Relaxed surfaces of MgFe6Ge6 (P6/mmm)

Miller indices refer to the conventional cell with roughly a = 5.1 Å, c = 8.0 Å. A slab's termination, or an adsorbate's site, needn't be the most stable one. Unless it was free, the lattice is the bulk crystal's, which may come from another functional.

A (0001) slab (24 Fe, 24 Ge and 4 Mg atoms), relaxed in RPBE:
52
Lattice="5.0979 0 0 0 8.8298 0 0 0 30.6198" pbc="T T F"
Ge 0 5.886 7.077
Ge 2.549 7.359 7.077
Ge 0 0.106 8.465
Ge 2.549 4.309 8.465
Fe 2.549 0.004 9.172
Fe 1.274 2.207 9.239
Fe 3.823 2.207 9.239
Fe 0 4.411 9.172
Fe 1.274 6.622 9.205
Fe 3.823 6.622 9.205
Ge 2.549 1.461 11.231
Ge 0 2.954 11.231
Mg 2.549 4.42 11.237
Ge 0 5.894 11.23
Ge 2.549 7.351 11.23
Mg 0 8.825 11.237
Fe 1.274 2.207 13.265
Fe 3.823 2.207 13.265
Fe 0 4.42 13.265
Fe 1.274 6.622 13.276
Fe 3.823 6.622 13.276
Fe 2.549 8.824 13.265
Ge 0 0.002 14.012
Ge 2.549 4.413 14.012
Ge 2.549 1.471 15.306
Ge 0 2.944 15.306
Ge 0 5.886 15.314
Ge 2.549 7.359 15.314
Ge 2.549 4.417 16.607
Ge 0 8.828 16.607
Fe 1.274 2.207 17.344
Fe 3.823 2.207 17.344
Fe 2.549 0.006 17.355
Fe 0 4.409 17.355
Fe 1.274 6.622 17.355
Fe 3.823 6.622 17.355
Mg 0 0.005 19.382
Ge 2.549 1.479 19.39
Ge 0 2.936 19.39
Mg 2.549 4.41 19.382
Ge 0 5.876 19.389
Ge 2.549 7.369 19.389
Fe 1.274 2.207 21.415
Fe 3.823 2.207 21.415
Fe 0 4.419 21.448
Fe 1.274 6.622 21.381
Fe 3.823 6.622 21.381
Fe 2.549 8.826 21.448
Ge 2.549 4.521 22.154
Ge 0 8.724 22.154
Ge 2.549 1.471 23.543
Ge 0 2.944 23.543

A (0001) slab with CO2H added as an adsorbate (1 C, 48 Fe, 48 Ge, 1 H, 8 Mg and 2 O atoms, net moment 0.7 μB), relaxed in RPBE with the first 56 atoms held:
108
Lattice="5.0979 8.8298 0 -5.0979 8.8298 0 0 0 30.6198" pbc="T T F"
Ge 0 5.886 5.827
Ge -2.549 7.359 5.827
Ge 2.549 7.359 5.827
Ge 0 14.716 5.827
Ge 0 0.106 7.215
Ge 0 8.935 7.215
Ge -2.549 13.139 7.215
Ge 2.549 13.139 7.215
Fe 0 4.411 7.922
Fe -2.549 8.833 7.922
Fe 2.549 8.833 7.922
Fe 0 13.241 7.922
Fe -1.274 2.207 7.989
Fe 1.274 2.207 7.989
Fe -3.823 6.622 7.955
Fe -1.274 6.622 7.955
Fe 1.274 6.622 7.955
Fe 3.823 6.622 7.955
Fe -1.274 11.037 7.989
Fe 1.274 11.037 7.989
Ge 0 2.954 9.981
Mg -2.549 4.42 9.987
Mg 2.549 4.42 9.987
Ge 0 5.894 9.98
Ge -2.549 7.351 9.98
Ge 2.549 7.351 9.98
Mg 0 8.825 9.987
Ge -2.549 10.291 9.981
Ge 2.549 10.291 9.981
Ge 0 11.783 9.981
Ge 0 14.724 9.98
Mg 0 17.655 9.987
Fe -1.274 2.207 12.015
Fe 1.274 2.207 12.015
Fe 0 4.42 12.015
Fe -3.823 6.622 12.026
Fe -1.274 6.622 12.026
Fe 1.274 6.622 12.026
Fe 3.823 6.622 12.026
Fe -2.549 8.824 12.015
Fe 2.549 8.824 12.015
Fe -1.274 11.037 12.015
Fe 1.274 11.037 12.015
Fe 0 13.25 12.015
Ge 0 0.002 12.762
Ge 0 8.832 12.762
Ge -2.549 13.243 12.762
Ge 2.549 13.243 12.762
Ge 0 2.944 14.056
Ge 0 5.886 14.064
Ge -2.549 7.359 14.064
Ge 2.549 7.359 14.064
Ge -2.549 10.3 14.056
Ge 2.549 10.3 14.056
Ge 0 11.774 14.056
Ge 0 14.715 14.064
Ge 0 0.003 15.396
Ge -2.549 4.417 15.353
Ge 2.55 4.417 15.357
Ge 0 8.829 15.356
Fe -1.276 2.214 16.094
Fe 1.274 2.212 16.093
Fe 0.002 4.407 16.111
Fe -3.82 6.624 16.096
Fe -1.274 6.622 16.103
Fe 1.275 6.622 16.104
Fe 3.821 6.626 16.096
Fe -2.547 8.836 16.099
Fe 2.546 8.838 16.102
Fe -1.281 11.036 16.091
Fe 1.279 11.036 16.094
Fe 0 13.242 16.093
Mg 2.542 4.411 18.127
Ge -0.002 5.881 18.138
Ge -2.536 7.374 18.13
Ge 2.542 7.375 18.132
Mg 0.004 8.852 18.125
Ge -2.569 10.296 18.139
Ge 2.579 10.3 18.147
Ge -0.002 11.776 18.115
Mg 2.547 13.245 18.114
Ge -0.003 14.706 18.114
Ge -0.005 2.912 18.156
Mg 0.006 17.633 18.289
Fe -3.815 6.611 20.089
Fe -1.274 6.612 20.139
Fe 1.279 6.615 20.129
Fe -1.257 11.032 20.125
Fe 1.263 11.04 20.123
Fe -1.277 15.441 20.093
Fe 0.007 4.411 20.18
Fe -2.542 8.819 20.201
Fe 2.546 8.828 20.206
Fe -3.824 11.01 20.185
Fe 3.839 10.985 20.218
Fe 0.007 13.25 20.165
Ge -2.541 4.507 20.877
Ge 2.552 4.513 20.893
Ge 0.008 8.723 20.896
Ge 0.003 17.485 21.103
Ge 0.029 3.018 22.297
Ge -2.474 10.363 22.266
Ge 2.461 10.384 22.294
Ge -0.032 11.838 22.277
H -3.49 7.381 22.925
C -0.032 17.153 23.18
O -4.114 7.563 23.662
O 4.157 8.678 23.904

A (0001) slab with CO2H added as an adsorbate (1 C, 48 Fe, 48 Ge, 1 H, 8 Mg and 2 O atoms, net moment 0.5 μB), relaxed in RPBE with the first 56 atoms held:
108
Lattice="5.0979 8.8298 0 -5.0979 8.8298 0 0 0 30.6198" pbc="T T F"
Ge 0 5.886 5.827
Ge -2.549 7.359 5.827
Ge 2.549 7.359 5.827
Ge 0 14.716 5.827
Ge 0 0.106 7.215
Ge 0 8.935 7.215
Ge -2.549 13.139 7.215
Ge 2.549 13.139 7.215
Fe 0 4.411 7.922
Fe -2.549 8.833 7.922
Fe 2.549 8.833 7.922
Fe 0 13.241 7.922
Fe -1.274 2.207 7.989
Fe 1.274 2.207 7.989
Fe -3.823 6.622 7.955
Fe -1.274 6.622 7.955
Fe 1.274 6.622 7.955
Fe 3.823 6.622 7.955
Fe -1.274 11.037 7.989
Fe 1.274 11.037 7.989
Ge 0 2.954 9.981
Mg -2.549 4.42 9.987
Mg 2.549 4.42 9.987
Ge 0 5.894 9.98
Ge -2.549 7.351 9.98
Ge 2.549 7.351 9.98
Mg 0 8.825 9.987
Ge -2.549 10.291 9.981
Ge 2.549 10.291 9.981
Ge 0 11.783 9.981
Ge 0 14.724 9.98
Mg 0 17.655 9.987
Fe -1.274 2.207 12.015
Fe 1.274 2.207 12.015
Fe 0 4.42 12.015
Fe -3.823 6.622 12.026
Fe -1.274 6.622 12.026
Fe 1.274 6.622 12.026
Fe 3.823 6.622 12.026
Fe -2.549 8.824 12.015
Fe 2.549 8.824 12.015
Fe -1.274 11.037 12.015
Fe 1.274 11.037 12.015
Fe 0 13.25 12.015
Ge 0 0.002 12.762
Ge 0 8.832 12.762
Ge -2.549 13.243 12.762
Ge 2.549 13.243 12.762
Ge 0 2.944 14.056
Ge 0 5.886 14.064
Ge -2.549 7.359 14.064
Ge 2.549 7.359 14.064
Ge -2.549 10.3 14.056
Ge 2.549 10.3 14.056
Ge 0 11.774 14.056
Ge 0 14.715 14.064
Ge 0.001 0.004 15.335
Ge -2.55 13.239 15.338
Ge 0.005 8.826 15.369
Ge 2.545 13.249 15.369
Fe -1.273 2.218 16.095
Fe 1.275 2.207 16.104
Fe -0.002 4.409 16.092
Fe -1.275 6.624 16.104
Fe 1.286 6.62 16.114
Fe -2.545 8.839 16.107
Fe 2.554 8.824 16.113
Fe -1.274 11.028 16.087
Fe 1.272 11.038 16.088
Fe -0.005 13.25 16.117
Fe -1.274 15.449 16.109
Fe 1.264 15.453 16.115
Mg -5.088 8.844 18.045
Ge 0.024 2.939 18.149
Mg 2.556 4.44 18.058
Ge -0.003 5.874 18.12
Ge -2.561 7.363 18.133
Ge 2.555 10.286 18.122
Ge -0.021 11.778 18.126
Ge 2.578 7.363 18.177
Mg -0.004 8.833 18.161
Ge -2.561 10.33 18.158
Mg 2.545 13.224 18.162
Ge -0.016 14.725 18.181
Fe -1.275 6.631 20.119
Fe 1.251 6.634 20.133
Fe 1.276 11.037 20.089
Fe 3.826 10.997 20.135
Fe -0.006 4.426 20.153
Fe -3.818 6.62 20.173
Fe -2.572 8.824 20.164
Fe 2.543 8.829 20.237
Fe -1.298 11.099 20.159
Fe 0.02 13.235 20.228
Fe 1.259 2.199 20.277
Fe -1.277 15.437 20.32
Ge 2.453 4.422 20.85
Ge -5.064 8.782 20.815
Ge -2.512 4.498 20.938
Ge -0.039 8.76 20.935
C 3.588 6.243 22.226
Ge -0.25 3.127 22.295
Ge -2.329 10.115 22.305
Ge 2.506 10.366 22.278
Ge 0.076 11.639 22.265
O 2.896 5.237 22.678
O -0.978 15.838 23.205
H -1.239 15.442 24.065

A (0001) slab with CO2H added as an adsorbate (1 C, 48 Fe, 48 Ge, 1 H, 8 Mg and 2 O atoms, net moment 0.1 μB), relaxed in RPBE with the first 56 atoms held:
108
Lattice="5.0979 8.8298 0 -5.0979 8.8298 0 0 0 30.6198" pbc="T T F"
Ge 0 5.886 5.827
Ge -2.549 7.359 5.827
Ge 2.549 7.359 5.827
Ge 0 14.716 5.827
Ge 0 0.106 7.215
Ge 0 8.935 7.215
Ge -2.549 13.139 7.215
Ge 2.549 13.139 7.215
Fe 0 4.411 7.922
Fe -2.549 8.833 7.922
Fe 2.549 8.833 7.922
Fe 0 13.241 7.922
Fe -1.274 2.207 7.989
Fe 1.274 2.207 7.989
Fe -3.823 6.622 7.955
Fe -1.274 6.622 7.955
Fe 1.274 6.622 7.955
Fe 3.823 6.622 7.955
Fe -1.274 11.037 7.989
Fe 1.274 11.037 7.989
Ge 0 2.954 9.981
Mg -2.549 4.42 9.987
Mg 2.549 4.42 9.987
Ge 0 5.894 9.98
Ge -2.549 7.351 9.98
Ge 2.549 7.351 9.98
Mg 0 8.825 9.987
Ge -2.549 10.291 9.981
Ge 2.549 10.291 9.981
Ge 0 11.783 9.981
Ge 0 14.724 9.98
Mg 0 17.655 9.987
Fe -1.274 2.207 12.015
Fe 1.274 2.207 12.015
Fe 0 4.42 12.015
Fe -3.823 6.622 12.026
Fe -1.274 6.622 12.026
Fe 1.274 6.622 12.026
Fe 3.823 6.622 12.026
Fe -2.549 8.824 12.015
Fe 2.549 8.824 12.015
Fe -1.274 11.037 12.015
Fe 1.274 11.037 12.015
Fe 0 13.25 12.015
Ge 0 0.002 12.762
Ge 0 8.832 12.762
Ge -2.549 13.243 12.762
Ge 2.549 13.243 12.762
Ge 0 2.944 14.056
Ge 0 5.886 14.064
Ge -2.549 7.359 14.064
Ge 2.549 7.359 14.064
Ge -2.549 10.3 14.056
Ge 2.549 10.3 14.056
Ge 0 11.774 14.056
Ge 0 14.715 14.064
Ge -2.547 13.245 15.348
Ge -2.545 4.412 15.356
Ge -5.096 8.832 15.354
Ge -0.001 8.828 15.361
Fe -1.272 2.207 16.087
Fe 1.276 2.209 16.092
Fe 0.002 4.404 16.104
Fe -1.272 6.619 16.101
Fe 1.279 6.629 16.112
Fe 3.824 6.625 16.13
Fe -2.548 8.833 16.09
Fe 2.546 8.826 16.111
Fe -1.277 11.035 16.084
Fe 1.281 11.032 16.09
Fe 0.008 13.247 16.101
Fe 1.274 15.446 16.107
Ge -0.01 2.907 18.146
Ge 0.012 5.869 18.13
Ge -2.534 7.376 18.122
Mg -5.085 8.815 18.116
Mg 0.028 8.837 18.136
Ge -2.557 10.286 18.128
Ge 2.583 10.298 18.135
Ge -0.004 11.774 18.109
Mg -2.56 13.213 18.092
Mg 2.538 13.25 18.119
Ge 2.578 7.341 18.182
Ge -0.033 14.718 18.166
Fe -3.79 6.608 20.09
Fe -1.267 6.6 20.118
Fe 1.28 6.589 20.135
Fe -1.26 11.025 20.109
Fe 1.267 11.029 20.103
Fe -0.01 4.397 20.161
Fe -2.523 8.815 20.188
Fe 2.537 8.83 20.191
Fe -3.833 10.969 20.178
Fe 3.837 10.992 20.203
Fe 0.008 13.236 20.164
Fe -1.263 15.444 20.45
Ge 2.482 4.38 20.856
Ge -2.551 4.498 20.886
Ge 0.014 8.711 20.907
Ge -5.017 8.766 20.942
Ge 0.037 3.041 22.287
Ge -2.43 10.333 22.277
Ge 2.435 10.353 22.26
Ge 0.006 11.803 22.25
O -1.209 15.44 22.613
O 0.024 17.328 22.957
C -0.626 16.28 23.34
H -0.651 16.133 24.437

A (0001) slab with CO2H added as an adsorbate (1 C, 48 Fe, 48 Ge, 1 H, 8 Mg and 2 O atoms, net moment 0.4 μB), relaxed in RPBE with the first 56 atoms held:
108
Lattice="5.0979 8.8298 0 -5.0979 8.8298 0 0 0 30.6198" pbc="T T F"
Ge 0 5.886 5.827
Ge -2.549 7.359 5.827
Ge 2.549 7.359 5.827
Ge 0 14.716 5.827
Ge 0 0.106 7.215
Ge 0 8.935 7.215
Ge -2.549 13.139 7.215
Ge 2.549 13.139 7.215
Fe 0 4.411 7.922
Fe -2.549 8.833 7.922
Fe 2.549 8.833 7.922
Fe 0 13.241 7.922
Fe -1.274 2.207 7.989
Fe 1.274 2.207 7.989
Fe -3.823 6.622 7.955
Fe -1.274 6.622 7.955
Fe 1.274 6.622 7.955
Fe 3.823 6.622 7.955
Fe -1.274 11.037 7.989
Fe 1.274 11.037 7.989
Ge 0 2.954 9.981
Mg -2.549 4.42 9.987
Mg 2.549 4.42 9.987
Ge 0 5.894 9.98
Ge -2.549 7.351 9.98
Ge 2.549 7.351 9.98
Mg 0 8.825 9.987
Ge -2.549 10.291 9.981
Ge 2.549 10.291 9.981
Ge 0 11.783 9.981
Ge 0 14.724 9.98
Mg 0 17.655 9.987
Fe -1.274 2.207 12.015
Fe 1.274 2.207 12.015
Fe 0 4.42 12.015
Fe -3.823 6.622 12.026
Fe -1.274 6.622 12.026
Fe 1.274 6.622 12.026
Fe 3.823 6.622 12.026
Fe -2.549 8.824 12.015
Fe 2.549 8.824 12.015
Fe -1.274 11.037 12.015
Fe 1.274 11.037 12.015
Fe 0 13.25 12.015
Ge 0 0.002 12.762
Ge 0 8.832 12.762
Ge -2.549 13.243 12.762
Ge 2.549 13.243 12.762
Ge 0 2.944 14.056
Ge 0 5.886 14.064
Ge -2.549 7.359 14.064
Ge 2.549 7.359 14.064
Ge -2.549 10.3 14.056
Ge 2.549 10.3 14.056
Ge 0 11.774 14.056
Ge 0 14.715 14.064
Ge -0.002 0.002 15.366
Ge -2.548 4.418 15.356
Ge 2.55 4.418 15.371
Ge 0.001 8.83 15.353
Fe -1.273 2.21 16.099
Fe 1.274 2.211 16.091
Fe 0.003 4.409 16.103
Fe -3.826 6.625 16.091
Fe -1.27 6.625 16.095
Fe 1.279 6.625 16.106
Fe 3.821 6.625 16.099
Fe -2.549 8.839 16.1
Fe 2.547 8.844 16.101
Fe -1.277 11.04 16.095
Fe 1.272 11.039 16.103
Fe 0 13.241 16.104
Ge 0.009 2.926 18.149
Ge 0.003 5.88 18.128
Ge -2.545 7.355 18.112
Ge 2.558 7.401 18.137
Mg -0.005 8.84 18.112
Ge -2.555 10.313 18.143
Ge -0.019 11.769 18.143
Mg 2.548 13.235 18.122
Ge -0.007 14.706 18.13
Mg 2.541 4.418 18.179
Mg -5.083 8.826 18.157
Ge 2.562 10.31 18.15
Fe -3.82 6.615 20.09
Fe -1.27 6.619 20.11
Fe 1.268 6.664 20.112
Fe 3.846 6.669 20.117
Fe -2.547 8.798 20.148
Fe -1.269 2.211 20.195
Fe 0.032 4.434 20.178
Fe 2.576 8.852 20.224
Fe -3.854 10.955 20.183
Fe -1.257 10.962 20.186
Fe 1.271 11.067 20.158
Fe -0.037 13.25 20.201
Ge -2.554 4.543 20.887
Ge 0.007 8.731 20.883
Ge 2.544 4.666 20.957
Ge 0.055 17.549 20.999
Ge -0.069 3.126 22.312
Ge 2.491 10.352 22.293
Ge 0.028 11.871 22.33
Ge -2.606 10.968 22.362
O 0.169 17.33 23.098
O -2.796 9.207 23.583
C -3.871 8.57 23.811
H -3.903 7.994 24.757

A (0001) slab (48 Fe, 48 Ge and 8 Mg atoms), relaxed in RPBE with the first 56 atoms held:
104
Lattice="5.0979 8.8298 0 -5.0979 8.8298 0 0 0 30.6198" pbc="T T F"
Ge 0 5.886 5.827
Ge -2.549 7.359 5.827
Ge 2.549 7.359 5.827
Ge 0 14.716 5.827
Ge 0 0.106 7.215
Ge 0 8.935 7.215
Ge -2.549 13.139 7.215
Ge 2.549 13.139 7.215
Fe 0 4.411 7.922
Fe -2.549 8.833 7.922
Fe 2.549 8.833 7.922
Fe 0 13.241 7.922
Fe -1.274 2.207 7.989
Fe 1.274 2.207 7.989
Fe -3.823 6.622 7.955
Fe -1.274 6.622 7.955
Fe 1.274 6.622 7.955
Fe 3.823 6.622 7.955
Fe -1.274 11.037 7.989
Fe 1.274 11.037 7.989
Ge 0 2.954 9.981
Mg -2.549 4.42 9.987
Mg 2.549 4.42 9.987
Ge 0 5.894 9.98
Ge -2.549 7.351 9.98
Ge 2.549 7.351 9.98
Mg 0 8.825 9.987
Ge -2.549 10.291 9.981
Ge 2.549 10.291 9.981
Ge 0 11.783 9.981
Ge 0 14.724 9.98
Mg 0 17.655 9.987
Fe -1.274 2.207 12.015
Fe 1.274 2.207 12.015
Fe 0 4.42 12.015
Fe -3.823 6.622 12.026
Fe -1.274 6.622 12.026
Fe 1.274 6.622 12.026
Fe 3.823 6.622 12.026
Fe -2.549 8.824 12.015
Fe 2.549 8.824 12.015
Fe -1.274 11.037 12.015
Fe 1.274 11.037 12.015
Fe 0 13.25 12.015
Ge 0 0.002 12.762
Ge 0 8.832 12.762
Ge -2.549 13.243 12.762
Ge 2.549 13.243 12.762
Ge 0 2.944 14.056
Ge 0 5.886 14.064
Ge -2.549 7.359 14.064
Ge 2.549 7.359 14.064
Ge -2.549 10.3 14.056
Ge 2.549 10.3 14.056
Ge 0 11.774 14.056
Ge 0 14.715 14.064
Ge -2.549 4.413 15.354
Ge 2.549 4.415 15.357
Ge -5.097 8.827 15.357
Ge -0.001 8.827 15.357
Fe -1.274 2.206 16.094
Fe 1.275 2.208 16.091
Fe 0.001 4.409 16.103
Fe -3.822 6.619 16.105
Fe -1.275 6.619 16.105
Fe 1.275 6.62 16.105
Fe 3.823 6.62 16.105
Fe -2.549 8.833 16.106
Fe 2.549 8.834 16.106
Fe -1.275 11.038 16.091
Fe 1.274 11.035 16.094
Fe -0.001 13.239 16.103
Mg -0.002 0.002 18.124
Ge 0 2.935 18.139
Ge 0.002 5.876 18.138
Ge -2.548 7.368 18.14
Ge 2.549 7.368 18.139
Mg 0.002 8.833 18.125
Ge -2.549 10.306 18.136
Ge 2.549 10.31 18.141
Ge 0.001 11.765 18.138
Mg -2.549 13.234 18.127
Mg 2.549 13.242 18.115
Ge -0.002 14.706 18.138
Fe -3.822 6.62 20.131
Fe -1.274 6.619 20.131
Fe 1.275 6.624 20.134
Fe 3.824 6.624 20.133
Fe -1.274 2.209 20.171
Fe 0.001 4.419 20.192
Fe -2.548 8.825 20.202
Fe 2.549 8.828 20.197
Fe -3.824 11.031 20.157
Fe -1.272 11.03 20.155
Fe 1.275 11.04 20.17
Fe 0.002 13.25 20.191
Ge -2.548 4.514 20.888
Ge 2.55 4.517 20.9
Ge 0.002 8.728 20.9
Ge 0 17.558 20.898
Ge 0.021 2.958 22.291
Ge -2.545 10.332 22.29
Ge 2.548 10.302 22.292
Ge -0.02 11.789 22.29

A (0001) slab with H added as an adsorbate (12 Fe, 12 Ge, 1 H and 2 Mg atoms, net moment 0.3 μB), relaxed in RPBE with the first 16 atoms held:
27
Lattice="5.0979 0 0 0 8.8298 0 0 0 22.4699" pbc="T T F"
Ge 0 5.863 5.832
Ge 2.549 7.382 5.832
Ge 0 0.097 7.221
Ge 2.549 4.317 7.221
Fe 2.549 0.005 7.932
Fe 0 4.41 7.932
Fe 1.274 2.207 7.98
Fe 3.823 2.207 7.98
Fe 1.274 6.622 7.956
Fe 3.823 6.622 7.956
Mg 0 0 9.984
Ge 2.549 1.471 9.984
Ge 0 2.944 9.984
Mg 2.549 4.415 9.984
Ge 0 5.886 9.987
Ge 2.549 7.359 9.987
Fe 2.549 0.001 12.028
Fe 1.278 2.22 12.005
Fe 3.82 2.22 12.005
Fe 1.281 6.627 12.031
Fe 3.817 6.627 12.031
Fe 0 4.417 12.064
Ge 2.549 4.45 12.76
Ge 0 8.807 12.754
H 0 5.88 13.006
Ge 2.549 1.423 14.136
Ge 0 2.903 14.148

A (0001) slab (12 Fe, 12 Ge and 2 Mg atoms), relaxed in RPBE with the first 16 atoms held:
26
Lattice="5.0979 0 0 0 8.8298 0 0 0 22.4699" pbc="T T F"
Ge 0 5.863 5.832
Ge 2.549 7.382 5.832
Ge 0 0.097 7.221
Ge 2.549 4.317 7.221
Fe 2.549 0.005 7.932
Fe 0 4.41 7.932
Fe 1.274 2.207 7.98
Fe 3.823 2.207 7.98
Fe 1.274 6.622 7.956
Fe 3.823 6.622 7.956
Mg 0 0 9.984
Ge 2.549 1.471 9.984
Ge 0 2.944 9.984
Mg 2.549 4.415 9.984
Ge 0 5.886 9.987
Ge 2.549 7.359 9.987
Fe 1.273 2.206 12.015
Fe 3.825 2.206 12.015
Fe 0 4.42 12.035
Fe 1.274 6.624 11.992
Fe 3.824 6.624 11.992
Fe 2.549 8.826 12.035
Ge 0 8.741 12.749
Ge 2.549 4.513 12.756
Ge 2.549 1.439 14.134
Ge 0 2.982 14.135
